Relaxed point defects in Mg2Mo3O8 (P63mc)

Each is one defect in a periodic cell, named by the atoms that it adds and removes. Nearby atoms may have rearranged, and its site needn't be the most stable one. Unless it was free, the lattice is the bulk crystal's, which may come from another functional.

Mo in place of one O atom (Mg12Mo19O47, charge +1, atomic moments summing to 0.9 μB), loosely relaxed in r2SCAN:
78
Lattice="0 0 9.9232 8.6305 4.9828 0 0 9.9657 0" pbc="T T T"
Mg 2.848 1.644 0.155
Mg 5.785 6.627 0.155
Mg 0.002 6.679 0.154
O 2.852 3.306 1.328
O 1.438 5.841 1.328
O 4.34 5.799 1.326
O 5.778 8.291 1.328
O 4.29 10.783 1.329
O 7.193 10.825 1.326
O 1.454 0.84 1.433
O 5.71 3.296 1.447
O 0.001 3.373 1.447
O 7.178 5.821 1.432
O -0.001 8.288 1.432
O 2.921 8.279 1.447
Mo 4.119 4.246 2.485
Mo 1.616 4.274 2.488
Mo 2.894 6.427 2.486
Mo 4.51 9.228 2.488
Mo 7.013 9.259 2.485
Mo 5.737 11.41 2.486
Mo -0.001 1.487 2.559
Mo 7.342 4.239 2.56
Mo 1.287 9.222 2.559
O 4.418 2.551 3.644
O -0.001 4.864 3.643
O 4.212 7.533 3.643
O 1.344 2.593 3.691
O 5.711 4.849 3.69
O 1.574 7.505 3.69
O 7.286 7.577 3.69
O 2.918 9.833 3.691
O 7.055 12.487 3.69
O 2.878 4.983 3.906
O 5.755 9.966 3.906
Mg 2.909 1.68 4.445
Mg 5.72 6.662 4.443
Mg 8.629 11.588 4.443
Mo 0.001 0 4.628
Mg 5.685 3.283 5.082
Mg -0.001 3.399 5.083
Mg 2.943 8.266 5.083
O 0.003 1.585 6.053
O 7.256 4.189 6.053
O 1.375 9.175 6.054
O 4.32 4.139 6.314
O 1.423 4.155 6.314
O 2.888 6.656 6.313
O 4.31 9.12 6.314
O 7.207 9.138 6.314
O 5.744 11.638 6.314
O 2.871 1.658 6.413
O 5.762 6.64 6.412
O 0 6.652 6.412
Mo 1.27 0.733 7.466
Mo 2.874 3.53 7.468
Mo 1.621 5.712 7.467
Mo 4.138 5.708 7.469
Mo 7.363 5.715 7.463
Mo 0 8.501 7.463
Mo 5.757 8.513 7.468
Mo 4.494 10.689 7.468
Mo 7.012 10.695 7.469
O 1.511 2.415 8.598
O 4.178 2.412 8.629
O 0.001 5.144 8.629
O 5.786 5.083 8.597
O 4.455 7.394 8.629
O 7.122 7.398 8.596
O 1.338 7.451 8.596
O 2.847 10.067 8.598
O 7.296 12.435 8.597
O 0.001 0 8.866
O 2.877 4.984 8.885
O 5.755 9.965 8.885
Mg 5.729 3.307 9.423
Mg 0.001 3.353 9.423
Mg 2.905 8.29 9.423

Mo in place of one O atom (Mg12Mo19O47, charge +5, atomic moments summing to 0.9 μB), loosely relaxed in r2SCAN:
78
Lattice="0 0 9.9232 8.6305 4.9828 0 0 9.9657 0" pbc="T T T"
Mo 1.368 4.109 0.134
Mg 5.798 6.668 0.189
Mg 2.929 11.475 0.194
Mg 8.527 11.743 0.194
O 2.876 3.347 1.294
O 1.462 5.799 1.292
O 4.321 5.814 1.439
O 7.192 5.82 1.362
O 0.012 8.323 1.382
O 5.76 8.298 1.363
O 1.466 10.807 1.367
O 4.339 10.795 1.383
O 7.219 10.811 1.368
O 5.744 3.332 1.494
O 2.883 8.287 1.495
Mo 4.169 4.207 2.547
Mo 7.385 4.275 2.526
Mo 2.854 6.487 2.548
Mo 8.629 6.456 2.499
Mo 4.518 9.238 2.527
Mo 7.032 9.225 2.498
Mo 1.267 9.276 2.531
Mo 5.793 11.405 2.532
Mo 1.523 4.201 2.647
O 4.394 2.546 3.641
O 5.712 4.857 3.648
O 1.527 7.513 3.642
O 4.186 7.5 3.648
O 1.354 2.564 3.708
O 0.021 4.872 3.709
O 7.322 7.548 3.666
O 2.888 9.81 3.681
O 7.063 12.544 3.681
O 0.002 0.059 3.936
O 5.807 9.934 3.936
O 2.986 5.042 3.952
Mg 5.759 6.645 4.459
Mg 2.889 11.577 4.494
Mg 8.595 11.661 4.494
Mg 5.734 3.31 5.092
Mg 2.857 8.293 5.092
Mg 8.594 8.282 5.067
O 4.28 4.131 6.297
O 2.841 6.623 6.296
O 1.403 9.108 6.305
O 4.258 9.111 6.3
O 5.714 11.609 6.304
O 7.142 14.08 6.301
O 5.686 6.605 6.431
O 8.604 6.702 6.439
O 7.229 9.082 6.439
O 2.828 1.677 6.458
O 1.321 4.084 6.474
O 8.62 11.575 6.458
Mo 2.942 3.509 7.482
Mo 7.298 5.63 7.496
Mo 4.152 5.72 7.511
Mo 1.633 5.775 7.482
Mo 5.647 8.488 7.496
Mo 1.232 10.584 7.499
Mo 4.43 10.665 7.464
Mo 6.906 10.722 7.499
Mo 8.575 13.45 7.466
Mg 8.527 8.244 7.795
O 5.709 5.075 8.639
O 4.373 7.389 8.639
O 7.01 7.369 8.585
O 2.806 10.072 8.646
O 7.25 12.341 8.646
O 4.13 2.429 8.656
O 1.293 7.344 8.656
O 1.467 2.519 8.785
O 0.04 4.994 8.783
O 5.655 9.971 8.896
O 8.586 14.86 8.896
O 2.904 4.997 8.969
Mg 2.833 8.283 9.47
Mg 5.714 13.26 9.47

Mo in place of one O atom (Mg12Mo19O47, charge +3, atomic moments summing to 0.9 μB), loosely relaxed in r2SCAN:
78
Lattice="0 0 9.9232 8.6305 4.9828 0 0 9.9657 0" pbc="T T T"
Mg 5.798 6.668 0.182
Mg 2.924 11.486 0.197
Mg 8.535 11.735 0.197
Mo 1.359 4.104 0.293
O 2.901 3.248 1.297
O 4.296 5.8 1.288
O 1.389 5.868 1.295
O 7.194 5.825 1.357
O 5.766 8.299 1.356
O 1.469 10.781 1.371
O 4.339 10.775 1.367
O 7.196 10.829 1.371
O 8.624 13.317 1.367
O 5.749 3.333 1.493
O 2.887 8.292 1.492
Mo 0.013 1.465 2.504
Mo 4.141 4.292 2.522
Mo 7.37 4.274 2.526
Mo 2.913 6.421 2.522
Mo 1.262 9.24 2.539
Mo 4.513 9.228 2.527
Mo 7.027 9.245 2.505
Mo 5.758 11.418 2.541
Mo 1.493 4.183 2.659
O 4.202 7.496 3.65
O 1.323 2.525 3.738
O 4.41 2.55 3.662
O 5.717 4.872 3.65
O 1.538 7.524 3.661
O 7.307 7.54 3.661
O 2.894 9.818 3.682
O 8.602 9.848 3.737
O 7.073 12.543 3.683
O 8.621 5.023 3.942
O 5.785 9.936 3.945
O 2.882 4.984 3.959
Mg 5.757 6.645 4.455
Mg 2.899 11.592 4.481
Mg 8.613 11.662 4.481
Mg 5.728 3.314 5.073
Mg 2.859 8.286 5.072
Mg 8.58 8.275 5.063
O 4.293 4.135 6.295
O 2.852 6.631 6.295
O 1.417 9.121 6.31
O 4.269 9.114 6.3
O 5.732 11.613 6.311
O 7.152 14.087 6.3
O 5.704 6.612 6.43
O 8.607 6.711 6.445
O 7.24 9.08 6.448
O 2.834 1.662 6.458
O 1.327 4.087 6.454
O 8.613 11.59 6.458
Mo 2.935 3.511 7.472
Mo 7.304 5.631 7.498
Mo 4.138 5.709 7.496
Mo 1.633 5.767 7.472
Mo 5.652 8.486 7.498
Mo 1.241 10.597 7.511
Mo 4.446 10.675 7.467
Mo 6.926 10.726 7.51
Mo 8.592 13.465 7.47
Mg 8.55 8.257 7.838
O 4.158 2.422 8.645
O 5.715 5.074 8.631
O 1.301 7.372 8.644
O 4.376 7.393 8.632
O 7.013 7.368 8.593
O 2.824 10.065 8.646
O 7.254 12.361 8.647
O 1.508 2.516 8.765
O 0.059 5.029 8.766
O 2.871 4.977 8.941
O 5.666 9.967 8.899
O 8.589 14.871 8.905
Mg 5.713 3.305 9.482
Mg 2.842 8.276 9.481

Mo in place of one O atom (Mg12Mo19O47, charge -1, atomic moments summing to 0.9 μB), loosely relaxed in r2SCAN:
78
Lattice="0 0 9.9232 8.6305 4.9828 0 0 9.9657 0" pbc="T T T"
Mg 5.817 6.612 0.119
Mg 0.006 6.713 0.117
Mg 2.837 11.602 0.13
O 2.848 3.306 1.292
O 4.348 5.802 1.296
O 1.435 5.852 1.293
O 5.788 8.281 1.292
O 4.29 10.777 1.292
O 7.2 10.829 1.296
O 1.457 0.841 1.445
O -0.001 3.384 1.416
O 7.186 5.825 1.449
O 0.007 8.29 1.448
O 2.932 8.271 1.416
O 5.696 13.253 1.415
Mo 4.116 4.246 2.451
Mo 1.614 4.276 2.452
Mo 2.892 6.429 2.454
Mo 4.511 9.224 2.452
Mo 7.015 9.254 2.452
Mo 5.737 11.407 2.452
Mo 0.008 1.48 2.592
Mo 1.286 9.231 2.588
Mo 7.344 14.204 2.574
O 4.232 7.52 3.608
O 8.629 9.867 3.608
O 4.374 12.49 3.601
O 1.352 2.64 3.668
O 5.668 4.832 3.67
O 1.602 7.478 3.68
O 7.278 7.613 3.679
O 2.965 9.815 3.666
O 7.021 12.457 3.673
O 2.875 4.982 3.87
O 5.754 9.963 3.87
Mg 5.739 6.646 4.41
Mg 2.86 11.615 4.425
Mg 8.627 11.607 4.409
Mo 8.568 14.909 4.786
Mg 5.619 3.244 5.042
Mg 0.006 3.419 5.06
Mg 2.968 8.259 5.059
O 0.029 1.637 6
O 7.121 4.118 5.988
O 1.44 9.175 5.994
O 4.302 4.136 6.292
O 1.425 4.174 6.297
O 2.902 6.656 6.287
O 4.327 9.112 6.299
O 7.215 9.149 6.287
O 5.733 11.622 6.291
O 2.902 1.676 6.393
O 5.748 6.643 6.372
O 8.629 11.622 6.37
Mo 7.372 5.67 7.381
Mo 1.303 10.714 7.433
Mo 8.6 13.516 7.378
Mo 2.865 3.545 7.47
Mo 1.63 5.735 7.457
Mo 4.142 5.703 7.459
Mo 5.783 8.508 7.457
Mo 4.503 10.676 7.469
Mo 7.013 10.703 7.457
O 4.202 2.425 8.607
O 1.546 2.457 8.616
O 0.007 5.131 8.602
O 5.759 5.098 8.601
O 1.343 7.44 8.577
O 4.448 7.405 8.603
O 7.115 7.407 8.578
O 2.902 10.077 8.619
O 7.295 12.405 8.597
O 0.001 9.964 8.809
O 2.878 5.001 8.884
O 5.772 9.959 8.882
Mg 2.893 8.292 9.394
Mg 8.629 8.323 9.394
Mg 5.749 13.284 9.394

Mo in place of one Mg atom (Mg11Mo19O48, charge +2, atomic moments summing to 1.9 μB), loosely relaxed in r2SCAN:
78
Lattice="0 0 9.9232 8.6305 4.9828 0 0 9.9657 0" pbc="T T T"
Mg 2.879 1.661 0.122
Mg 0.003 6.643 0.123
Mg 5.757 6.644 0.122
O 1.451 0.846 1.337
O 2.87 3.305 1.338
O 1.422 5.814 1.337
O 4.325 5.817 1.314
O 7.182 5.827 1.337
O 0.001 8.295 1.314
O 5.762 8.287 1.337
O 4.308 10.8 1.315
O 7.213 10.798 1.337
O 2.878 8.304 1.436
O 5.754 13.286 1.436
O 0 3.321 1.467
Mo 0.001 1.42 2.468
Mo 1.646 4.271 2.47
Mo 4.149 4.265 2.484
Mo 2.893 6.442 2.485
Mo 1.258 9.223 2.484
Mo 4.482 9.248 2.486
Mo 6.984 9.255 2.467
Mo 5.741 11.424 2.484
Mo 7.373 14.204 2.486
O 4.428 2.556 3.637
O 5.755 4.854 3.636
O 1.551 7.537 3.636
O 4.206 7.538 3.636
O 2.877 9.836 3.637
O 7.081 12.519 3.637
O 1.313 2.562 3.725
O 0 4.838 3.724
O 7.316 7.545 3.722
O 2.889 4.989 3.898
O 0 9.951 3.897
O 5.742 9.972 3.898
Mg 2.92 11.601 4.45
Mg 5.711 6.618 4.452
Mg 0.001 6.691 4.451
Mg 5.754 3.321 5.079
Mg 2.877 8.304 5.079
Mo 8.628 8.303 5.128
O 0.002 1.698 6.278
O 1.406 4.132 6.276
O 4.321 4.143 6.289
O 7.182 4.153 6.288
O 2.873 6.651 6.289
O 1.449 9.135 6.288
O 4.312 9.123 6.288
O 7.226 9.116 6.279
O 5.761 11.635 6.288
O 0 6.644 6.405
O 5.755 6.644 6.407
O 2.879 11.624 6.404
Mo 4.133 5.706 7.444
Mo 0.002 8.517 7.443
Mo 4.501 10.689 7.442
Mo 2.897 3.516 7.464
Mo 1.618 5.731 7.464
Mo 7.353 5.696 7.465
Mo 5.732 8.5 7.466
Mo 1.282 10.679 7.467
Mo 7.014 10.718 7.468
O 1.539 2.434 8.582
O 4.203 2.436 8.606
O 0.002 5.095 8.581
O 5.767 5.111 8.608
O 1.336 7.402 8.606
O 4.434 7.419 8.608
O 7.098 7.418 8.579
O 2.869 10.091 8.607
O 7.298 12.384 8.607
O 0.002 0.001 8.866
O 2.877 4.981 8.864
O 5.757 9.965 8.867
Mg 0.003 3.321 9.42
Mg 5.755 3.322 9.408
Mg 2.878 8.303 9.408

Mo in place of one Mg atom (Mg11Mo19O48, charge +3, atomic moments summing to 0.9 μB), loosely relaxed in r2SCAN:
78
Lattice="0 0 9.9232 8.6305 4.9828 0 0 9.9657 0" pbc="T T T"
Mg 2.876 1.664 0.128
Mg 0.004 6.639 0.128
Mg 5.76 6.644 0.13
O 1.449 0.858 1.349
O 2.859 3.302 1.349
O 1.415 5.808 1.346
O 4.319 5.815 1.307
O 7.184 5.835 1.346
O 0.002 8.3 1.308
O 5.768 8.285 1.345
O 4.312 10.8 1.309
O 7.22 10.793 1.347
O 2.876 8.306 1.435
O 5.753 13.286 1.435
O -0.001 3.321 1.486
Mo 1.65 4.277 2.48
Mo 4.15 4.267 2.484
Mo 2.895 6.444 2.484
Mo 8.628 6.398 2.477
Mo 1.257 9.222 2.483
Mo 4.478 9.25 2.484
Mo 6.981 9.256 2.474
Mo 5.738 11.426 2.482
Mo 7.373 14.2 2.485
O 4.427 2.556 3.633
O 5.754 4.851 3.632
O 1.552 7.54 3.632
O 4.203 7.54 3.631
O 2.877 9.838 3.633
O 7.081 12.52 3.632
O 1.29 2.574 3.797
O 7.321 7.553 3.767
O 8.625 9.807 3.78
O 2.898 4.996 3.901
O 5.735 9.976 3.899
O 8.629 14.925 3.9
Mg 5.694 6.608 4.446
Mg 0.002 6.708 4.449
Mg 2.93 11.597 4.451
Mg 2.876 8.308 5.068
Mo 8.615 8.305 5.148
Mg 5.755 13.283 5.069
O 1.418 4.123 6.238
O 7.254 9.111 6.247
O 0.027 1.712 6.251
O 4.327 4.14 6.292
O 7.18 4.151 6.285
O 2.874 6.658 6.288
O 1.449 9.135 6.291
O 4.313 9.121 6.287
O 5.763 11.631 6.288
O 5.755 6.644 6.405
O 2.885 11.621 6.407
O 8.629 11.627 6.406
Mo 4.128 5.706 7.437
Mo 4.502 10.686 7.438
Mo 8.629 13.502 7.437
Mo 2.902 3.51 7.459
Mo 1.619 5.739 7.455
Mo 7.343 5.69 7.46
Mo 5.723 8.492 7.467
Mo 1.287 10.678 7.467
Mo 7.015 10.724 7.47
O 7.109 7.424 8.547
O 1.536 2.438 8.564
O 4.199 2.438 8.598
O 0.005 5.085 8.554
O 5.773 5.113 8.603
O 1.336 7.393 8.598
O 4.438 7.425 8.605
O 2.862 10.093 8.601
O 7.294 12.375 8.604
O 0 0.01 8.86
O 2.861 4.972 8.856
O 5.764 9.958 8.862
Mg 0.006 3.321 9.432
Mg 5.753 3.322 9.412
Mg 2.875 8.305 9.412

Mo in place of one Mg atom (Mg11Mo19O48, charge +1, atomic moments summing to 2.8 μB), loosely relaxed in r2SCAN:
78
Lattice="0 0 9.9232 8.6305 4.9828 0 0 9.9657 0" pbc="T T T"
Mg 0.003 6.644 0.114
Mg 5.756 6.643 0.114
Mg 2.879 11.626 0.114
O 2.879 3.307 1.329
O 1.428 5.82 1.33
O 4.328 5.819 1.319
O 7.181 5.819 1.331
O 0.002 8.291 1.32
O 5.754 8.29 1.33
O 1.453 10.803 1.33
O 4.306 10.802 1.32
O 7.207 10.803 1.33
O 2.878 8.304 1.436
O 5.755 13.286 1.436
O 0 3.321 1.45
Mo 0.001 1.426 2.463
Mo 1.642 4.268 2.463
Mo 4.146 4.264 2.485
Mo 2.89 6.44 2.486
Mo 1.258 9.227 2.485
Mo 4.486 9.245 2.487
Mo 6.988 9.253 2.462
Mo 5.744 11.422 2.486
Mo 7.373 14.207 2.487
O 5.755 4.854 3.639
O 1.55 7.537 3.638
O 4.206 7.538 3.639
O 2.877 9.837 3.639
O 4.427 12.521 3.638
O 7.082 12.519 3.639
O 1.335 2.551 3.674
O 0.001 4.861 3.674
O 7.297 7.534 3.674
O 2.883 4.985 3.897
O 0.001 9.959 3.897
O 5.749 9.968 3.899
Mg 5.719 6.622 4.455
Mg 0.001 6.683 4.454
Mg 2.912 11.606 4.454
Mo 0 3.321 5.11
Mg 2.877 8.304 5.09
Mg 5.754 13.286 5.09
O 0.001 1.692 6.303
O 1.411 4.136 6.302
O 4.323 4.148 6.286
O 2.879 6.651 6.286
O 1.446 9.13 6.286
O 4.308 9.13 6.286
O 7.221 9.119 6.304
O 5.754 11.634 6.287
O 7.185 14.112 6.286
O 2.876 1.661 6.405
O 0.001 6.642 6.405
O 5.756 6.644 6.406
Mo 4.133 5.707 7.449
Mo 0.001 8.517 7.448
Mo 4.5 10.689 7.447
Mo 2.891 3.523 7.467
Mo 1.621 5.723 7.467
Mo 7.363 5.699 7.467
Mo 5.74 8.506 7.467
Mo 1.271 10.683 7.469
Mo 7.012 10.707 7.469
O 1.548 2.429 8.613
O 4.206 2.433 8.61
O 0.002 5.107 8.614
O 5.761 5.108 8.612
O 1.335 7.407 8.61
O 4.428 7.416 8.612
O 7.086 7.411 8.612
O 2.873 10.09 8.611
O 7.299 12.39 8.611
O 2.883 4.985 8.873
O 0.002 9.96 8.875
O 5.75 9.968 8.874
Mg 0.001 3.321 9.407
Mg 2.879 8.304 9.402
Mg 5.755 13.288 9.402

One Mg vacancy (Mg31Mo48O128, charge -2), loosely relaxed in r2SCAN:
207
Lattice="-8.6305 -4.9828 -9.9232 -8.6305 -4.9828 9.9232 -5.7537 9.9657 -9.9232" pbc="T T T"
Mo -13.126 4.254 -17.363
O -12.842 2.561 -16.199
Mg -14.385 1.662 -15.403
Mg -11.515 3.332 -14.757
O -17.264 1.678 -13.561
O -11.509 1.671 -13.559
O -10.072 4.146 -13.561
O -12.936 4.15 -13.552
O -11.492 6.637 -13.476
O -14.384 1.663 -13.45
Mo -11.518 -1.454 -12.391
Mo -18.516 0.728 -12.399
Mo -16.006 0.736 -12.396
Mo -12.769 0.733 -12.392
Mo -10.256 0.727 -12.394
Mo -14.385 3.555 -12.406
Mo -9.891 5.713 -12.389
O -10.178 -2.553 -11.237
O -20.141 0.126 -11.239
O -14.385 0.125 -11.239
O -15.715 2.429 -11.232
O -13.053 2.427 -11.233
O -9.962 2.429 -11.239
O -11.49 5.099 -11.247
O -10.16 7.402 -11.247
O -17.263 0.009 -10.978
O -11.513 0.003 -10.975
O -8.626 4.981 -10.978
Mg -14.39 -1.664 -10.45
Mg -8.632 -1.66 -10.454
Mg -11.511 3.33 -10.451
Mg -11.515 -3.325 -9.811
Mg -20.134 1.66 -9.809
Mg -14.387 1.668 -9.811
Mg -8.63 1.667 -9.809
O -12.941 -4.148 -8.604
O -10.079 -4.147 -8.605
O -17.259 -1.683 -8.599
O -11.508 -1.67 -8.605
O -21.565 0.834 -8.605
O -18.707 0.834 -8.6
O -15.811 0.834 -8.597
O -12.959 0.838 -8.6
O -10.062 0.842 -8.605
O -7.196 0.842 -8.607
O -14.384 3.315 -8.601
O -8.632 3.316 -8.6
O -10.089 5.828 -8.599
O -7.185 5.825 -8.597
O -5.755 8.292 -8.601
O -20.138 -1.662 -8.491
O -14.385 -1.661 -8.491
O -8.628 -1.657 -8.499
O -17.258 3.321 -8.491
O -11.51 3.326 -8.491
Mo -9.89 -5.708 -7.44
Mo -14.385 -3.539 -7.436
Mo -8.629 -3.531 -7.446
Mo -18.516 -0.732 -7.441
Mo -16.004 -0.732 -7.439
Mo -12.766 -0.726 -7.44
Mo -10.251 -0.722 -7.446
Mo -7.005 -0.721 -7.448
Mo -17.258 1.45 -7.437
Mo -11.511 1.457 -7.44
Mo -5.745 1.459 -7.445
Mo -13.135 4.262 -7.433
Mo -9.894 4.264 -7.441
Mo -7.375 4.263 -7.437
Mo -8.638 6.441 -7.439
O -11.501 -5.105 -6.283
O -18.811 -2.423 -6.272
O -15.711 -2.424 -6.272
O -13.05 -2.423 -6.283
O -9.96 -2.427 -6.298
O -7.297 -2.426 -6.299
O -20.14 -0.122 -6.287
O -14.381 -0.122 -6.282
O -8.628 -0.121 -6.299
O -15.935 2.55 -6.275
O -12.836 2.549 -6.276
O -10.177 2.554 -6.287
O -7.086 2.556 -6.288
O -4.429 2.555 -6.274
O -11.505 4.855 -6.273
O -5.761 4.859 -6.275
O -7.298 7.54 -6.282
O -14.394 -4.987 -6.02
O -8.63 -4.98 -6.028
O -17.261 -0.004 -6.022
O -11.506 0.002 -6.028
O -5.749 0.005 -6.031
O -8.636 4.988 -6.022
Mg -17.261 -3.316 -5.48
Mg -11.504 -3.318 -5.493
Mg -5.755 -3.319 -5.494
Mg -14.385 1.662 -5.48
Mg -8.63 1.661 -5.494
Mg -11.503 6.643 -5.48
Mg -8.63 -1.659 -4.852
Mg -11.501 -6.632 -4.835
Mg -14.372 -1.659 -4.835
Mg -11.504 3.314 -4.834
Mg -5.761 3.317 -4.833
O -8.631 -3.319 -3.689
O -10.068 -0.829 -3.689
O -7.193 -0.829 -3.689
O -18.695 -5.821 -3.625
O -15.84 -5.821 -3.629
O -12.946 -5.82 -3.639
O -10.079 -5.815 -3.63
O -14.393 -3.316 -3.639
O -11.523 -3.329 -3.552
O -15.811 -0.838 -3.638
O -12.954 -0.835 -3.63
O -4.308 -0.836 -3.63
O -17.253 1.667 -3.636
O -11.506 1.673 -3.63
O -8.631 1.681 -3.553
O -5.757 1.673 -3.63
O -15.832 4.145 -3.633
O -12.939 4.149 -3.635
O -10.078 4.156 -3.638
O -7.184 4.16 -3.636
O -4.328 4.151 -3.633
O -17.265 -3.323 -3.524
O -14.384 1.663 -3.527
O -2.879 1.662 -3.522
Mo -14.385 -6.431 -2.474
Mo -15.641 -4.257 -2.474
Mo -13.122 -4.252 -2.466
Mo -9.882 -4.21 -2.478
Mo -7.379 -4.209 -2.478
Mo -11.465 -1.468 -2.478
Mo -5.797 -1.469 -2.478
Mo -17.26 -1.448 -2.476
Mo -15.998 0.722 -2.473
Mo -12.746 0.716 -2.483
Mo -10.214 0.701 -2.478
Mo -7.049 0.7 -2.478
Mo -4.518 0.716 -2.483
Mo -14.382 3.526 -2.469
Mo -8.63 3.529 -2.466
O -10.236 -2.586 -1.394
O -7.027 -2.586 -1.394
O -8.632 0.193 -1.394
O -15.717 -7.539 -1.313
O -13.057 -7.534 -1.315
O -17.266 -4.856 -1.313
O -11.527 -4.867 -1.324
O -15.932 -2.555 -1.315
O -12.857 -2.563 -1.325
O -14.386 0.127 -1.31
O -2.876 0.125 -1.309
O -15.716 2.431 -1.316
O -13.057 2.433 -1.31
O -4.207 2.433 -1.308
O -9.961 2.451 -1.324
O -7.302 2.452 -1.324
O -14.389 -4.983 -1.055
O -8.631 -4.946 -1.063
O -11.477 -0.016 -1.064
O -5.786 -0.017 -1.063
Mg -11.505 -6.638 -0.528
Mg -14.379 -1.659 -0.528
Mg -2.884 -1.663 -0.527
Mg -11.504 3.317 -0.527
Mg -11.452 -3.288 0.096
Mg -5.81 -3.29 0.097
Mg -8.631 1.599 0.097
Mg -14.38 1.658 0.112
O -14.377 -6.651 1.316
O -12.924 -4.137 1.321
O -10.083 -4.143 1.337
O -7.18 -4.142 1.338
O -11.508 -1.675 1.337
O -5.756 -1.677 1.337
O -12.953 0.837 1.323
O -10.055 0.839 1.338
O -7.209 0.838 1.337
O -14.385 -1.654 1.432
O -2.879 -1.658 1.432
O -8.632 -1.66 1.546
Mo -13.119 -5.702 2.479
Mo -9.88 -5.705 2.49
Mo -8.633 -3.506 2.481
Mo -12.759 -0.719 2.49
Mo -10.231 -0.737 2.481
Mo -7.034 -0.738 2.48
Mo -4.506 -0.72 2.488
Mo -11.508 1.445 2.49
O -12.838 -7.411 3.635
O -11.511 -5.11 3.649
O -9.969 -2.432 3.668
O -7.297 -2.431 3.668
O -4.203 -2.426 3.651
O -8.632 -0.119 3.668
O -8.632 -4.972 3.906
O -11.5 -0.004 3.906
Mg -11.514 -3.324 4.447
Mg -11.517 -6.645 5.09
Mg -8.636 -1.662 5.085
O -8.637 -3.311 6.298
O -5.759 -3.322 6.399
Mo -9.896 -4.262 7.455
Mo -7.378 -4.26 7.452
O -8.633 -4.985 8.871
